Relaxed structures: Pnma CaTiO3(001) on P-4m2 AlInP2(100) [zincblende (110)]

1 cell of CaTiO3(001) on 2 of AlInP2(100), with [100] along [001]; the film is strained by +5.0% and +4.5% in the plane and −2.9% along its normal. The learned potential PET-MAD placed the film on the substrate, for up to three pairs of terminations. DFT then relaxed up to 6 Å on each side of the interface, with the rest of the substrate held and the rest of the film rigid, and the same atoms of each slab alone.

The interface (10 Al, 14 Ca, 10 In, 42 O, 20 P and 14 Ti atoms), relaxed in r2SCAN+rVV10:
110
Lattice="0 5.688 0 -7.9992 0 0 0 0 50.4" pbc="T T F"
P -6.004 3.938 6.609
P -2.005 3.938 6.609
In -4.005 5.266 7.192
In -0.006 5.266 7.192
P -4 1.528 8.747
P 0 1.528 8.747
Al -5.999 2.82 8.698
Al -1.999 2.82 8.698
P -5.998 4.105 10.74
P -1.998 4.105 10.74
In -7.997 5.67 10.788
In -3.997 5.67 10.788
P -4 1.55 12.756
P 0 1.55 12.756
Al -5.999 2.844 12.756
Al -2 2.844 12.756
In -4 0 14.756
In 0 0 14.756
P -5.999 4.138 14.756
P -2 4.138 14.756
P -4 1.55 16.756
P 0 1.55 16.756
Al -5.999 2.844 16.756
Al -2 2.844 16.756
In -4 0 18.755
In 0 0 18.755
P -5.999 4.138 18.755
P -2 4.138 18.755
Al -6.003 2.834 20.747
Al -1.99 2.833 20.746
P -7.996 1.527 20.775
P -3.997 1.545 20.764
P -5.994 4.145 22.724
P -1.992 4.148 22.72
In -7.991 0.003 22.82
In -3.994 5.674 22.769
Al -5.962 2.776 24.653
Al -2.005 2.786 24.65
P -3.989 1.41 24.838
P -7.99 1.503 24.843
O -5.904 3.698 26.205
O -2.066 3.71 26.202
Ca -3.853 2.486 27.355
Ca -7.904 2.55 27.42
Ti -5.822 5.024 27.476
Ti -1.818 5.049 27.457
O -0.022 5.051 27.484
O -4.022 5.002 27.792
O -1.887 1.231 28.233
O -6.125 1.166 28.257
O -6.176 3.881 28.916
O -1.819 3.905 28.944
O -4.013 2.292 29.688
Ti -5.829 2.138 29.913
Ti -1.888 2.153 29.943
Ca -7.855 5.283 29.862
Ca -3.917 4.679 30.089
O -0.035 2.021 30.201
O -5.713 0.474 30.951
O -2.285 0.501 30.97
O -5.723 3.322 31.477
O -2.291 3.335 31.468
O -0.037 4.854 32.109
Ca -3.897 1.853 32.417
Ti -1.838 5.031 32.484
Ca -7.892 2.451 32.612
Ti -5.857 5.025 32.554
O -4.044 5.109 32.898
O -6.331 0.91 33.584
O -1.659 0.937 33.575
O -6.319 3.769 34.015
O -1.663 3.783 34.028
O -4.04 2.256 34.714
Ca -7.891 5.292 35.022
Ti -5.84 2.165 35.109
Ti -1.839 2.181 35.152
Ca -3.901 4.695 35.211
O -0.034 2.015 35.506
O -5.676 0.471 36.173
O -2.317 0.485 36.192
O -5.672 3.308 36.627
O -2.324 3.325 36.619
O -0.037 4.854 37.314
Ca -3.897 1.853 37.621
Ti -1.838 5.031 37.689
Ca -7.892 2.451 37.816
Ti -5.857 5.025 37.758
O -4.044 5.109 38.102
O -6.331 0.91 38.788
O -1.659 0.937 38.779
O -6.314 3.76 39.245
O -1.679 3.784 39.258
O -4.026 2.266 39.961
Ca -7.923 5.303 40.218
Ti -5.864 2.21 40.317
Ti -1.834 2.22 40.362
Ca -3.883 4.677 40.42
O -0.006 2.004 40.669
O -5.748 0.349 41.221
O -2.153 0.363 41.239
O -5.745 3.115 41.949
O -2.21 3.142 41.936
O -7.968 4.72 42.693
Ti -5.901 5.197 42.813
Ti -1.913 5.208 42.818
Ca -7.902 2.297 42.945
Ca -3.93 1.885 42.991
O -3.962 4.997 43.014
O -6.079 0.945 43.793
O -1.802 0.959 43.798

The strained slab of Pnma CaTiO3(001) alone (14 Ca, 42 O and 14 Ti atoms), relaxed in r2SCAN+rVV10:
70
Lattice="0 5.688 0 -7.9992 0 0 0 0 30.72" pbc="T T F"
O -5.795 3.384 6.68
O -2.091 3.395 6.69
Ca -7.931 2.454 7.537
O -7.955 4.99 7.511
Ca -3.908 2.018 7.562
Ti -5.918 4.804 7.683
Ti -1.917 4.813 7.692
O -3.96 5.267 7.821
O -6.194 1.172 8.536
O -1.75 1.194 8.528
O -6.149 3.934 9.252
O -1.745 3.946 9.27
O -3.997 2.295 9.831
Ca -7.883 5.342 10.039
Ti -5.825 2.1 10.146
Ti -1.863 2.112 10.188
Ca -3.924 4.663 10.292
O -0.02 2.023 10.514
O -5.67 0.483 11.198
O -2.301 0.501 11.214
O -5.668 3.311 11.726
O -2.318 3.334 11.714
O -0.028 4.832 12.342
Ca -3.887 1.831 12.649
Ti -1.829 5.01 12.717
Ca -7.883 2.43 12.844
Ti -5.848 5.004 12.786
O -4.035 5.088 13.13
O -6.321 0.889 13.816
O -1.65 0.916 13.807
O -6.31 3.748 14.248
O -1.654 3.762 14.26
O -4.031 2.235 14.946
Ti -5.83 2.144 15.342
Ca -7.882 5.271 15.254
Ti -1.829 2.16 15.384
Ca -3.892 4.673 15.443
O -0.025 1.994 15.738
O -5.667 0.45 16.405
O -2.308 0.464 16.425
O -5.663 3.287 16.859
O -2.315 3.304 16.851
O -0.028 4.832 17.546
Ca -3.887 1.831 17.853
Ti -1.829 5.01 17.921
Ca -7.883 2.43 18.049
Ti -5.848 5.004 17.991
O -4.035 5.088 18.335
O -6.321 0.889 19.021
O -1.65 0.916 19.012
O -6.304 3.739 19.477
O -1.669 3.763 19.491
O -4.016 2.245 20.194
Ti -5.855 2.189 20.549
Ca -7.914 5.282 20.45
Ti -1.825 2.199 20.594
Ca -3.874 4.656 20.652
O -7.996 1.983 20.901
O -5.739 0.328 21.453
O -2.144 0.342 21.472
O -5.735 3.094 22.181
O -2.201 3.121 22.168
O -7.959 4.699 22.925
Ti -5.892 5.176 23.045
Ti -1.904 5.187 23.05
Ca -3.921 1.864 23.223
Ca -7.893 2.276 23.178
O -3.952 4.976 23.247
O -6.069 0.923 24.026
O -1.792 0.938 24.03

The interface (10 Al, 14 Ca, 10 In, 42 O, 20 P and 14 Ti atoms), relaxed in r2SCAN+rVV10:
110
Lattice="0 5.688 0 -7.9992 0 0 0 0 51.2" pbc="T T F"
P -4.002 1.447 6.862
P -0.003 1.447 6.862
Al -6.002 2.474 7.536
Al -2.002 2.474 7.536
In -7.998 0.021 8.987
In -3.998 0.021 8.987
P -5.999 4.163 9.154
P -2 4.163 9.154
P -7.998 1.526 11.074
P -3.999 1.526 11.074
Al -5.998 2.829 11.131
Al -1.998 2.829 11.131
In -4 0 13.103
In 0 0 13.103
P -5.999 4.138 13.103
P -2 4.138 13.103
P -4 1.55 15.103
P 0 1.55 15.103
Al -5.999 2.844 15.103
Al -2 2.844 15.103
In -4 0 17.103
In 0 0 17.103
P -5.999 4.138 17.103
P -2 4.138 17.103
P -4 1.55 19.102
P 0 1.55 19.102
Al -5.999 2.844 19.102
Al -2 2.844 19.102
P -5.995 4.126 21.116
P -1.995 4.132 21.103
In -7.992 5.682 21.097
In -3.998 5.682 21.097
P -7.992 1.56 23.098
P -3.989 1.558 23.098
Al -1.992 2.869 23.134
Al -5.99 2.857 23.151
In -7.976 5.532 24.914
In -3.995 5.537 24.919
P -5.984 4.012 25.21
P -1.985 4.019 25.187
O -7.802 0.979 26.803
O -3.975 0.975 26.818
Ca -1.806 2.209 27.588
Ca -5.763 2.357 27.686
Ti -7.721 5.404 28.123
Ti -3.728 5.396 28.124
O -1.897 5.402 28.08
O -5.887 5.313 28.37
O -3.736 3.45 28.709
O -0.063 3.508 28.723
O -0.019 0.821 29.544
O -3.709 0.802 29.587
O -5.909 2.472 30.134
Ti -7.705 2.617 30.404
Ca -1.748 5.148 30.43
Ti -3.758 2.602 30.453
Ca -5.818 0.115 30.655
O -1.938 2.743 30.778
O -7.602 4.277 31.476
O -4.178 4.261 31.497
O -7.585 1.448 32.02
O -4.207 1.44 32.021
O -1.932 5.61 32.637
Ca -5.792 2.923 32.945
Ti -3.733 5.433 33.012
Ca -1.788 2.324 33.14
Ti -7.752 5.438 33.082
O -5.94 5.355 33.426
O -3.554 3.839 34.103
O -0.227 3.865 34.112
O -0.215 1.006 34.543
O -3.559 0.992 34.556
O -5.936 2.519 35.241
Ca -1.787 5.171 35.55
Ti -7.735 2.61 35.637
Ca -5.797 0.081 35.739
Ti -3.734 2.594 35.68
O -1.929 2.76 36.034
O -7.572 4.304 36.7
O -4.213 4.291 36.72
O -4.22 1.451 37.146
O -7.567 1.468 37.154
O -1.932 5.61 37.842
Ca -5.792 2.923 38.149
Ti -3.733 5.433 38.217
Ca -1.788 2.324 38.344
Ti -7.752 5.438 38.286
O -5.94 5.355 38.63
O -3.554 3.839 39.307
O -0.227 3.865 39.316
O -3.574 0.992 39.786
O -0.21 1.015 39.773
O -5.921 2.509 40.489
Ca -1.82 5.16 40.746
Ti -7.76 2.565 40.845
Ca -5.779 0.099 40.948
Ti -3.729 2.556 40.889
O -1.901 2.771 41.197
O -7.643 4.426 41.749
O -4.048 4.412 41.767
O -4.106 1.633 42.464
O -7.64 1.66 42.477
O -1.865 0.055 43.221
Ti -7.797 5.266 43.341
Ti -3.808 5.255 43.346
Ca -1.798 2.478 43.473
Ca -5.826 2.89 43.519
O -5.857 5.466 43.542
O -7.974 3.831 44.321
O -3.697 3.816 44.326
